Relaxed structures from a DFT study of interstitial O near the interface of amorphous Al2O3 on amorphous InGaZnO4

They can include metastable forms and reference structures, such as a clean host or a free molecule. Learned potentials proposed many of the starting structures, and made any amorphous part.

A periodic cell (Al52Ga20In20O159Zn20, charge +2), relaxed in r2SCAN:
271
Lattice="11 0 0 0 11 0 0 0 25.6374" pbc="T T T"
O 7.574 9.509 0.245
Ga 8.281 3.759 0.341
O 0.271 9.941 0.257
In 2.568 3.967 0.529
Zn 6.921 0.277 0.671
Zn 3.544 0.558 0.684
O 5.697 7.207 0.672
Ga 5.691 5.322 1.105
O 8.974 5.33 1.107
In 3.57 7.529 1.093
O 1.386 7.739 1.144
In 9.408 9.108 1.093
O 5.863 3.239 1.198
In 10.95 6.156 1.177
O 3.838 5.403 1.35
O 9.058 2.659 1.636
O 3.356 9.825 1.595
O 3.092 2.214 1.654
Zn 10.963 2.903 1.663
O 0.408 0.984 1.776
Zn 1.478 9.665 1.845
O 0.927 4.472 2.2
O 5.84 0.299 2.356
O 8.826 10.584 2.548
Ga 5.818 2.123 2.596
O 9.663 7.538 2.556
O 6.402 5.566 2.894
Zn 8.46 5.807 2.965
Ga 10.399 0.31 3.147
O 4.316 7.717 3.106
Ga 2.863 2.022 3.447
Zn 8.861 2.853 3.544
O 0.435 9.728 3.515
In 4.321 9.894 3.476
O 1.089 6.712 3.729
O 7.154 2.091 3.884
O 4.61 2.692 3.915
Zn 4.998 4.7 3.99
Ga 1.356 4.868 3.984
Ga 10.772 7.978 3.977
O 2.957 0.363 4.176
In 7.426 10.927 4.203
O 9.347 4.541 4.274
Zn 2.901 7.135 4.3
In 6.051 7.34 4.314
O 1.665 3 4.395
O 6.059 9.405 4.484
O 10.11 1.456 4.56
O 3.22 5.194 4.601
O 7.939 6.908 5.04
Zn 1.648 10.185 5.024
O 3.006 8.841 5.174
Ga 5.734 2.407 5.517
O 6.153 4.232 5.587
O 8.786 10.09 5.599
Zn 0.118 2.921 5.658
O 10.697 8.121 5.78
O 0.846 4.87 5.909
O 6.613 0.898 6.016
In 8.273 4.996 5.968
O 5.067 6.809 6.144
In 2.803 4.033 6.376
O 4.137 2.323 6.612
In 8.704 8.239 6.632
In 9.815 0.507 6.66
Zn 0.296 6.505 6.712
O 0.905 10.739 6.742
In 3.907 8.274 6.975
Zn 2.741 0.878 7.114
O 9.748 2.603 7.095
O 1.534 2.529 7.218
Zn 5.652 5.346 7.343
O 9.421 6.267 7.383
O 4.16 10.363 7.422
O 1.791 7.607 7.603
In 6.369 10.805 7.729
O 7.456 4.397 7.822
O 7.004 8.79 7.804
Ga 0.83 9.214 7.816
O 3.97 4.484 8.143
O 8.428 0.39 8.319
O 10.109 8.943 8.443
In 8.075 2.538 8.526
Ga 4.363 2.653 8.552
O 6.033 1.868 8.653
In 0.266 3.02 8.781
Zn 8.585 5.483 9.002
O 4.165 8.239 9.138
O 3.295 1.154 9.19
O 5.877 6.07 9.224
O 1.913 9.683 9.341
Ga 3.843 10.138 9.315
O 10.941 1.054 9.382
Zn 2.204 7.538 9.579
In 6.304 8.087 9.63
O 9.543 3.846 9.704
O 5.652 10.359 9.93
Ga 9.906 7.91 9.972
Zn 1.589 0.453 10.052
Ga 4.543 5.232 10.134
O 1.703 3.821 10.17
O 8.266 7.028 10.176
In 9.346 0.115 10.283
O 0.374 6.866 10.256
Zn 6.026 1.329 10.537
O 4.496 3.372 10.467
O 7.945 1.705 10.601
O 3.06 6.255 10.82
Ga 2.903 2.833 11.216
O 9.674 9.29 11.204
In 0.932 5.287 11.47
O 2.134 1.282 11.707
In 9.186 2.924 11.71
O 3.417 9.331 11.729
O 5.394 5.864 11.898
Zn 7.507 6.281 11.906
Ga 4.2 7.456 11.894
O 5.911 8.383 11.973
Zn 5.125 10.253 12.21
O 10.039 0.857 12.281
O 5.25 1.169 12.263
O 0.065 3.471 12.349
O 8.268 4.633 12.475
Ga 0.765 1.132 12.898
O 3.09 3.737 13.035
Ga 9.793 8.87 12.992
O 8.322 7.69 13.203
Ga 2.321 9.138 13.238
O 0.564 8.255 13.277
Zn 4.644 4.934 13.393
O 0.509 5.565 13.505
O 3.282 7.375 13.457
Ga 6.095 1.952 13.636
O 7.969 2.2 13.739
Ga 6.718 8.395 13.76
O 1.49 10.717 13.849
O 6.018 3.748 14.005
O 6.39 10.171 14.03
O 3.089 2.713 14.127
Al 0.024 3.932 14.104
Al 7.816 4.116 14.099
O 0.251 2.055 14.42
Al 0.662 6.966 14.49
O 9.519 9.898 14.495
In 9.349 0.971 14.738
O 9.437 3.963 15.011
O 7.432 5.628 15.05
O 3.133 9.274 15.035
O 5.75 7.633 15.236
O 3.474 3.383 15.328
O 4.16 5.724 15.274
Al 3.651 7.556 15.271
O 5.513 1.398 15.351
O 10.253 7.219 15.518
O 1.03 4.082 15.649
O 1.974 6.762 15.602
Al 1.962 10.463 15.604
Al 6.295 10.848 15.65
Al 2.515 5.073 15.916
Al 5.827 5.804 15.876
Al 8.711 6.46 15.987
Al 9.859 8.957 15.982
Al 1 2.339 16.119
O 2.199 1.1 16.194
O 7.919 0.278 16.251
Al 4.852 2.696 16.343
O 0.447 9.729 16.336
O 8.237 8.205 16.351
O 10.333 1.903 16.678
Al 9.483 3.508 16.818
O 5.705 4.183 16.771
O 5.559 9.733 16.782
Al 6.575 8.236 16.978
O 8.836 5.179 17.245
O 3.902 7.687 17.226
O 7.871 2.838 17.345
O 6.58 6.421 17.447
O 2.724 10.244 17.578
Al 7.162 4.447 17.73
O 2.498 5.181 17.7
Al 7.872 1.133 17.817
O 4.277 2.014 17.836
Al 4.163 9.333 17.802
O 1.468 2.634 17.98
Al 2.616 1.121 18.087
Al 0.963 9.636 18.059
Al 2.706 6.862 18.274
O 10.253 3.567 18.517
O 1.38 7.986 18.487
O 6.423 0.541 18.611
Al 1.165 4.335 18.65
O 10.203 9.141 18.581
Al 10.817 1.827 18.709
O 6.789 8.551 18.736
O 0.872 0.27 18.798
O 9.269 0.848 18.843
O 0.129 5.785 18.831
Al 7.213 6.851 19.233
Al 9.454 5.111 19.26
Al 10.718 7.484 19.268
Al 5.097 1.568 19.44
O 7.458 4.818 19.415
O 8.96 6.885 19.363
O 4.518 9.37 19.588
Al 9.445 10.305 19.693
O 3.339 0.948 19.802
Al 6.347 9.999 19.811
O 3.428 6.731 19.887
O 1.888 4.261 20.32
O 0.445 1.963 20.445
O 5.97 2.847 20.43
O 5.918 6.442 20.383
O 7.956 10.216 20.536
Al 0.954 0.232 20.724
Al 4.795 7.802 20.73
Al 6.123 4.67 20.84
O 2.071 9.812 20.827
O 5.527 0.402 20.852
Al 3.752 10.551 20.915
O 9.793 4.749 20.965
O 0.138 7.505 20.986
Al 2.94 5.51 21.063
O 10.436 10.396 21.094
O 6.148 8.836 21.44
Al 1.296 3.037 21.495
O 4.361 4.607 21.644
Al 6.577 1.697 21.825
Al 1.661 8.217 21.788
Al 0.058 5.828 21.858
O 3.581 8.233 22.005
O 1.822 6.3 22.168
Al 7.551 9.643 22.16
O 8.251 2.377 22.253
O 7.181 4.898 22.325
Al 8.864 4.237 22.412
O 0.989 0.515 22.527
O 2.693 2.485 22.495
O 0.447 4.015 22.658
O 3.849 10.96 22.741
Al 4.127 3.415 22.943
Al 10.59 10.28 22.891
O 6.939 0.135 22.996
O 9.034 9.11 22.996
O 5.601 2.454 23.127
O 9.771 5.989 23.102
Al 2.458 0.884 23.315
O 0.755 8.896 23.28
O 5.008 6.445 23.616
Al 4.131 7.916 23.642
Al 6.568 5.787 23.745
Al 5.319 10.846 23.748
Al 9.259 7.503 23.792
Al 8.708 1.768 23.878
O 9.991 0.561 24.192
O 9.311 3.575 24.21
O 7.562 7.199 24.214
O 5.352 9.139 24.248
Al 0.1 3.953 24.356
O 4.046 3.501 24.709
O 2.817 8.071 24.772
O 2.138 0.558 24.973
Al 5.707 2.677 25.034
Al 1.036 8.423 25.026
O 6.684 4.628 25.12
O 5.183 0.839 25.226
O 7.497 1.979 25.181
O 0.996 5.17 25.233
O 10.258 7.697 25.248
Al 6.548 8.256 25.229
O 0.567 2.594 25.371
Al 0.436 0.766 25.532

A periodic cell (Al52Ga20In20O159Zn20, charge +1, net moment 1 μB), relaxed in r2SCAN:
271
Lattice="11 0 0 0 11 0 0 0 25.6374" pbc="T T T"
Ga 8.293 3.747 0.332
O 7.599 9.491 0.258
O 0.293 9.931 0.279
In 2.584 3.962 0.497
Zn 6.925 0.257 0.654
Zn 3.571 0.539 0.672
O 5.721 7.197 0.68
Ga 5.71 5.31 1.094
O 8.978 5.328 1.096
In 3.587 7.513 1.101
In 9.43 9.098 1.11
O 5.899 3.233 1.196
In 10.953 6.153 1.16
O 1.401 7.724 1.153
O 3.855 5.386 1.343
O 3.104 2.213 1.614
O 9.065 2.657 1.637
O 3.378 9.798 1.57
Zn 10.971 2.9 1.66
O 0.422 0.984 1.78
Zn 1.504 9.646 1.863
O 0.917 4.483 2.193
O 5.827 0.293 2.312
Ga 5.843 2.103 2.585
O 9.687 7.527 2.577
O 8.855 10.55 2.593
O 6.411 5.561 2.892
Zn 8.471 5.79 2.954
O 4.319 7.715 3.118
Ga 10.428 0.302 3.159
Ga 2.875 2.017 3.403
In 4.378 9.898 3.432
Zn 8.861 2.825 3.545
O 0.47 9.724 3.54
O 1.121 6.732 3.765
O 7.158 2.042 3.899
O 4.617 2.68 3.882
Zn 4.993 4.688 3.978
Ga 1.362 4.874 3.963
Ga 10.796 7.982 4.001
O 2.976 0.341 4.087
O 9.309 4.528 4.267
In 6.068 7.329 4.3
In 7.495 10.916 4.28
O 1.682 2.989 4.358
Zn 2.928 7.149 4.357
O 6.115 9.392 4.433
O 10.094 1.446 4.552
O 3.216 5.192 4.583
Zn 1.707 10.226 5.029
O 7.944 6.907 5.061
O 3.057 8.87 5.216
Ga 5.716 2.37 5.494
Zn 0.081 2.859 5.606
O 6.141 4.194 5.561
O 8.83 10.103 5.7
O 10.711 8.104 5.817
O 0.794 4.819 5.856
O 6.534 0.835 6.028
In 8.238 4.972 5.964
O 5.085 6.83 6.138
In 2.751 3.967 6.311
O 4.103 2.263 6.567
Zn 0.255 6.434 6.688
In 8.687 8.223 6.664
O 0.929 10.69 6.758
In 9.848 0.46 6.86
In 3.948 8.293 7.007
O 9.671 2.581 7.077
Zn 2.702 0.873 7.228
O 1.441 2.478 7.15
Zn 5.621 5.365 7.345
O 9.394 6.241 7.391
O 1.811 7.515 7.569
O 4.076 10.367 7.627
Ga 0.827 9.101 7.729
O 7.399 4.403 7.809
O 6.94 8.779 7.803
In 6.294 10.807 7.798
O 3.932 4.517 7.983
O 8.342 0.364 8.407
Ga 4.393 2.747 8.445
O 10.116 8.918 8.422
In 8.026 2.539 8.533
O 6.001 1.86 8.641
In 0.176 3.04 8.724
Zn 8.516 5.496 9.02
O 3.165 1.446 9.223
O 4.175 8.109 9.169
O 10.82 1.016 9.253
O 5.919 6.03 9.275
O 1.888 9.606 9.316
Zn 2.189 7.367 9.509
Ga 3.792 9.924 9.529
O 9.438 3.825 9.667
In 6.332 8.065 9.654
Zn 1.451 0.343 9.935
O 1.599 3.888 10.017
Ga 9.937 7.961 10.002
O 5.595 10.347 9.988
O 8.289 7.084 10.191
Ga 4.642 5.238 10.297
O 0.376 6.881 10.28
In 9.292 0.196 10.399
O 4.524 3.397 10.351
Zn 5.947 1.413 10.544
O 7.891 1.729 10.655
Ga 2.818 2.694 10.769
O 3.061 6.226 10.851
O 9.751 9.366 11.237
O 1.918 1.283 11.505
In 1.021 5.305 11.485
In 9.086 3.012 11.747
O 3.438 9.356 11.678
Ga 4.202 7.467 11.921
O 5.351 5.884 11.978
Zn 7.499 6.376 11.954
O 5.931 8.371 11.991
Zn 5.199 10.264 12.25
O 5.254 1.167 12.263
O 10.864 3.772 12.311
O 8.059 4.66 12.435
O 10.048 1.032 12.482
O 3.167 3.619 12.649
Ga 0.868 1.218 12.969
Ga 9.833 8.908 13.037
O 8.326 7.767 13.207
Ga 2.338 9.163 13.247
O 0.591 8.24 13.283
O 3.425 2.518 13.388
Zn 4.454 4.957 13.464
O 3.284 7.43 13.479
O 0.947 5.526 13.608
Ga 5.887 2.061 13.7
O 7.805 2.232 13.754
Ga 6.719 8.427 13.82
O 1.496 10.732 13.858
O 5.905 3.852 14.047
Al 0.078 4.037 14.107
Al 7.729 4.123 14.087
O 6.311 10.19 14.057
O 0.85 2.445 14.293
Al 0.747 6.975 14.536
O 9.547 9.964 14.506
In 9.28 1.075 14.754
O 9.422 3.947 14.838
O 3.145 9.291 15.05
O 7.428 5.641 15.051
O 4.129 5.73 15.3
Al 3.662 7.568 15.325
O 5.74 7.641 15.251
O 5.347 1.468 15.402
O 10.243 7.223 15.432
Al 1.95 10.45 15.626
O 1.993 6.834 15.728
Al 6.199 10.938 15.664
O 3.048 3.43 15.827
Al 5.814 5.759 15.888
O 0.666 4.292 15.989
Al 8.708 6.479 15.978
Al 9.873 8.966 15.955
Al 1.372 2.53 16.053
Al 2.438 5.087 16.063
O 7.849 0.309 16.212
O 2.218 1.018 16.28
O 8.251 8.232 16.325
O 10.482 1.911 16.409
Al 4.588 2.792 16.411
O 0.473 9.662 16.352
Al 9.771 3.595 16.666
O 5.721 4.151 16.797
O 5.558 9.76 16.797
Al 6.582 8.256 16.96
O 8.05 2.841 17.216
O 8.922 5.186 17.188
O 3.952 7.689 17.276
O 6.627 6.437 17.412
Al 7.269 4.362 17.639
O 2.733 10.183 17.665
Al 7.905 1.176 17.765
O 2.502 5.241 17.833
Al 4.2 9.333 17.844
O 4.276 1.963 17.922
O 1.511 2.611 18.031
Al 2.62 1.074 18.133
Al 0.979 9.604 18.083
Al 2.738 6.9 18.338
O 10.304 3.538 18.484
O 6.486 0.57 18.634
O 1.382 7.97 18.562
O 10.212 9.124 18.603
Al 10.886 1.825 18.683
Al 1.163 4.332 18.662
O 6.809 8.554 18.724
O 0.883 0.24 18.821
O 9.329 0.846 18.754
O 0.122 5.77 18.897
Al 9.462 5.074 19.239
Al 7.223 6.827 19.174
O 7.487 4.764 19.345
Al 10.708 7.467 19.302
O 8.958 6.859 19.362
Al 5.114 1.546 19.466
O 4.565 9.363 19.624
Al 9.482 10.335 19.672
Al 6.393 10.007 19.801
O 3.329 0.911 19.88
O 3.471 6.756 19.944
O 1.896 4.26 20.349
O 5.964 6.42 20.362
O 0.461 1.949 20.453
O 5.995 2.829 20.451
O 7.996 10.237 20.531
Al 0.992 0.224 20.724
Al 6.164 4.65 20.801
Al 4.852 7.788 20.754
O 5.563 0.382 20.871
O 2.079 9.777 20.853
Al 3.766 10.502 20.945
O 9.793 4.723 20.961
O 0.126 7.497 21.026
Al 2.964 5.498 21.069
O 10.455 10.409 21.096
Al 1.317 3.021 21.497
O 6.211 8.811 21.457
O 4.393 4.6 21.641
Al 6.606 1.683 21.821
Al 0.072 5.804 21.842
Al 1.678 8.197 21.794
O 3.627 8.256 22.023
Al 7.602 9.64 22.148
O 1.844 6.297 22.172
O 8.278 2.358 22.255
O 7.203 4.879 22.31
Al 8.882 4.21 22.405
O 1.018 0.505 22.534
O 2.715 2.481 22.512
O 0.457 3.996 22.658
O 3.876 10.948 22.76
Al 4.161 3.402 22.929
Al 10.622 10.271 22.885
O 6.986 0.123 23.01
O 9.071 9.099 22.999
O 5.629 2.434 23.129
O 9.799 5.962 23.111
Al 2.485 0.877 23.319
O 0.782 8.89 23.296
O 5.039 6.449 23.62
Al 6.595 5.776 23.725
Al 4.157 7.918 23.654
Al 5.355 10.837 23.742
Al 9.29 7.487 23.784
Al 8.722 1.74 23.877
O 10.016 0.548 24.201
O 9.322 3.555 24.216
O 7.593 7.183 24.215
O 5.378 9.136 24.268
Al 0.107 3.945 24.35
O 4.079 3.503 24.698
O 2.838 8.052 24.783
O 2.153 0.548 24.977
Al 5.731 2.669 25.025
Al 1.058 8.418 25.035
O 6.701 4.616 25.106
O 5.203 0.834 25.216
O 7.516 1.962 25.182
O 1.01 5.162 25.225
Al 6.576 8.238 25.229
O 10.276 7.689 25.253
O 0.583 2.591 25.374
Al 0.455 0.758 25.535

A periodic cell (Al52Ga20In20O159Zn20, charge +1, net moment 1 μB), relaxed in r2SCAN:
271
Lattice="11 0 0 0 11 0 0 0 25.6374" pbc="T T T"
O 7.594 9.491 0.241
O 0.307 9.919 0.275
Ga 8.3 3.789 0.374
In 2.59 3.953 0.526
O 5.707 7.19 0.642
Zn 6.945 0.255 0.691
Zn 3.567 0.531 0.695
Ga 5.705 5.313 1.106
O 8.98 5.361 1.13
In 3.591 7.518 1.088
O 1.412 7.72 1.139
In 9.43 9.102 1.086
O 5.861 3.231 1.199
In 10.969 6.153 1.188
O 3.853 5.393 1.339
O 3.101 2.194 1.644
O 9.093 2.677 1.639
O 3.365 9.797 1.594
Zn 10.994 2.893 1.673
O 0.42 0.976 1.782
Zn 1.493 9.628 1.871
O 0.947 4.47 2.18
O 5.822 0.279 2.344
O 8.823 10.589 2.522
Ga 5.811 2.102 2.587
O 9.671 7.551 2.551
O 6.409 5.56 2.884
Zn 8.469 5.826 2.993
Ga 10.397 0.301 3.143
O 4.335 7.699 3.095
Ga 2.861 2.014 3.44
Zn 8.86 2.85 3.547
O 0.425 9.719 3.514
In 4.32 9.879 3.483
O 1.077 6.706 3.698
O 7.165 2.062 3.844
O 4.607 2.678 3.896
Zn 4.996 4.692 3.987
Ga 1.343 4.861 3.973
Ga 10.765 7.97 3.987
O 2.94 0.347 4.152
In 7.437 10.919 4.203
O 9.358 4.533 4.271
Zn 2.9 7.11 4.266
In 6.068 7.329 4.307
O 1.635 2.987 4.35
O 6.068 9.395 4.473
O 10.093 1.441 4.55
O 3.207 5.177 4.57
O 7.963 6.895 5.011
Zn 1.639 10.18 5.026
O 2.989 8.822 5.128
Ga 5.719 2.401 5.51
O 6.171 4.211 5.538
Zn 0.102 2.904 5.639
O 8.786 10.075 5.602
O 10.694 8.103 5.785
O 0.826 4.869 5.88
O 6.63 0.905 5.994
In 8.271 4.977 5.966
O 5.078 6.799 6.117
In 2.767 4.024 6.363
O 4.112 2.308 6.558
In 9.794 0.509 6.67
Zn 0.287 6.487 6.734
In 8.711 8.223 6.652
O 0.868 10.725 6.724
In 3.899 8.262 6.931
Zn 2.719 0.89 7.061
O 9.698 2.616 7.06
O 1.473 2.503 7.16
O 4.174 10.367 7.311
Zn 5.63 5.355 7.354
O 9.406 6.246 7.386
O 1.781 7.605 7.579
In 6.373 10.798 7.7
O 7.402 4.421 7.796
O 7.008 8.781 7.795
Ga 0.81 9.204 7.807
O 3.964 4.493 8.031
O 8.415 0.395 8.326
In 8.032 2.548 8.504
Ga 4.343 2.685 8.506
O 10.108 8.903 8.46
O 6.014 1.869 8.594
In 0.202 3.053 8.755
Zn 8.496 5.518 9.015
O 3.284 1.14 9.08
O 4.182 8.283 9.051
Ga 3.836 10.177 9.195
O 5.906 6.065 9.268
O 1.919 9.715 9.288
O 10.893 1.084 9.41
O 9.408 3.83 9.643
Zn 2.212 7.571 9.557
In 6.284 8.103 9.626
O 5.622 10.378 9.886
Zn 1.588 0.492 9.995
O 1.632 3.888 9.989
Ga 9.949 7.914 10.037
O 8.281 7.062 10.219
In 9.314 0.16 10.328
Ga 4.634 5.24 10.28
O 4.487 3.367 10.364
O 0.437 6.921 10.363
Zn 5.962 1.365 10.487
O 7.894 1.68 10.636
O 3.147 6.354 10.734
Ga 2.816 2.978 11.155
O 9.72 9.357 11.231
O 2.093 1.365 11.614
In 1.152 5.314 11.564
In 9.097 3.011 11.674
O 3.348 9.299 11.736
Ga 4.175 7.459 11.931
O 5.364 5.868 12.002
Zn 7.465 6.319 11.959
O 5.872 8.414 11.952
Zn 5.026 10.258 12.115
O 5.106 1.163 12.167
O 10.896 3.667 12.267
O 7.931 4.546 12.438
O 10.014 1.004 12.489
O 2.751 4.177 12.527
Ga 0.827 1.224 12.908
Ga 9.778 8.933 13.025
O 8.282 7.773 13.199
Ga 2.27 9.127 13.243
O 0.523 8.281 13.349
Zn 4.273 4.901 13.374
O 3.217 7.353 13.475
Ga 5.946 1.841 13.58
O 0.543 5.597 13.61
Ga 6.672 8.479 13.742
O 7.745 2.184 13.756
O 1.466 10.745 13.829
O 6.287 10.241 14.015
O 5.641 3.64 14.126
Al 0.003 3.985 14.055
Al 7.659 4.043 14.1
O 0.724 2.359 14.323
O 9.496 9.993 14.501
Al 0.628 6.993 14.572
In 9.316 1.107 14.743
O 9.36 3.785 14.838
O 7.412 5.632 14.966
O 3.074 9.255 15.048
O 5.727 7.683 15.218
O 5.289 1.403 15.305
O 4.125 5.733 15.302
Al 3.599 7.538 15.289
O 10.182 7.261 15.525
O 3.002 3.444 15.584
Al 1.891 10.446 15.567
Al 6.183 10.924 15.642
O 1.936 6.792 15.695
Al 4.736 3.072 15.76
Al 5.821 5.868 15.825
Al 9.815 9.004 15.946
Al 1.37 2.513 16.018
O 0.625 4.247 15.987
Al 2.393 5.071 16.013
Al 8.628 6.515 15.985
O 7.819 0.328 16.211
O 2.217 0.993 16.267
O 8.196 8.291 16.314
O 0.423 9.688 16.349
O 10.496 1.876 16.523
O 5.813 4.227 16.611
Al 9.778 3.587 16.662
O 5.52 9.783 16.806
Al 6.554 8.297 16.953
O 8.902 5.174 17.142
O 8.046 2.828 17.246
O 3.93 7.672 17.262
O 6.656 6.48 17.365
O 4.228 2.26 17.487
Al 7.259 4.354 17.6
O 2.695 10.146 17.664
Al 7.872 1.169 17.77
O 2.49 5.202 17.79
Al 4.167 9.313 17.842
O 1.555 2.592 18.009
Al 2.5 0.973 18.099
Al 0.946 9.57 18.064
Al 2.729 6.86 18.318
O 4.777 2.911 18.504
O 10.316 3.539 18.482
O 1.376 7.945 18.546
O 6.421 0.606 18.643
Al 10.846 1.8 18.592
O 10.204 9.113 18.625
Al 1.159 4.305 18.653
O 6.798 8.559 18.725
O 0.867 0.224 18.807
O 9.292 0.817 18.766
O 0.127 5.754 18.905
Al 9.458 5.061 19.234
Al 7.217 6.821 19.153
O 7.466 4.764 19.31
O 8.954 6.845 19.341
Al 10.706 7.45 19.293
O 3.511 0.908 19.648
O 4.552 9.338 19.626
Al 5.254 1.563 19.669
Al 9.446 10.311 19.684
Al 6.365 9.97 19.828
O 3.474 6.719 19.924
O 1.893 4.235 20.341
O 0.469 1.939 20.408
O 5.974 6.404 20.36
O 7.964 10.235 20.548
O 6.177 2.792 20.624
Al 0.912 0.223 20.741
Al 6.216 4.639 20.833
Al 4.841 7.758 20.753
O 2.082 9.849 20.838
O 5.569 0.341 20.945
Al 3.776 10.524 20.905
O 9.788 4.722 20.956
O 0.135 7.508 21.015
Al 2.974 5.463 21.058
O 10.413 10.391 21.115
Al 1.293 3.006 21.49
O 6.201 8.783 21.455
O 4.411 4.548 21.614
Al 0.075 5.809 21.822
Al 1.681 8.205 21.79
Al 6.709 1.663 21.966
O 3.598 8.245 22.003
O 1.843 6.272 22.15
Al 7.582 9.62 22.169
O 7.242 4.877 22.339
O 8.361 2.347 22.359
Al 8.933 4.223 22.447
O 0.972 0.531 22.54
O 2.719 2.459 22.475
O 0.42 3.963 22.661
O 3.853 10.948 22.743
Al 4.169 3.376 22.935
Al 10.6 10.268 22.914
O 6.975 0.093 23.043
O 9.064 9.094 23.011
O 9.807 5.964 23.098
O 5.638 2.412 23.186
Al 2.461 0.867 23.314
O 0.788 8.9 23.285
O 5.04 6.434 23.555
Al 4.152 7.9 23.634
Al 6.597 5.771 23.739
Al 9.289 7.478 23.789
Al 5.327 10.832 23.754
Al 8.798 1.788 23.991
O 7.59 7.184 24.209
O 5.365 9.122 24.246
O 10.034 0.538 24.258
O 9.353 3.59 24.293
Al 0.143 3.947 24.374
O 4.062 3.488 24.699
O 2.839 8.041 24.763
O 2.165 0.529 24.973
Al 1.063 8.408 25.03
Al 5.721 2.651 25.059
O 6.706 4.627 25.129
O 5.199 0.812 25.24
O 7.521 1.962 25.223
O 1.028 5.175 25.229
O 10.287 7.684 25.241
Al 6.572 8.244 25.219
O 0.624 2.583 25.377
Al 0.479 0.747 25.557
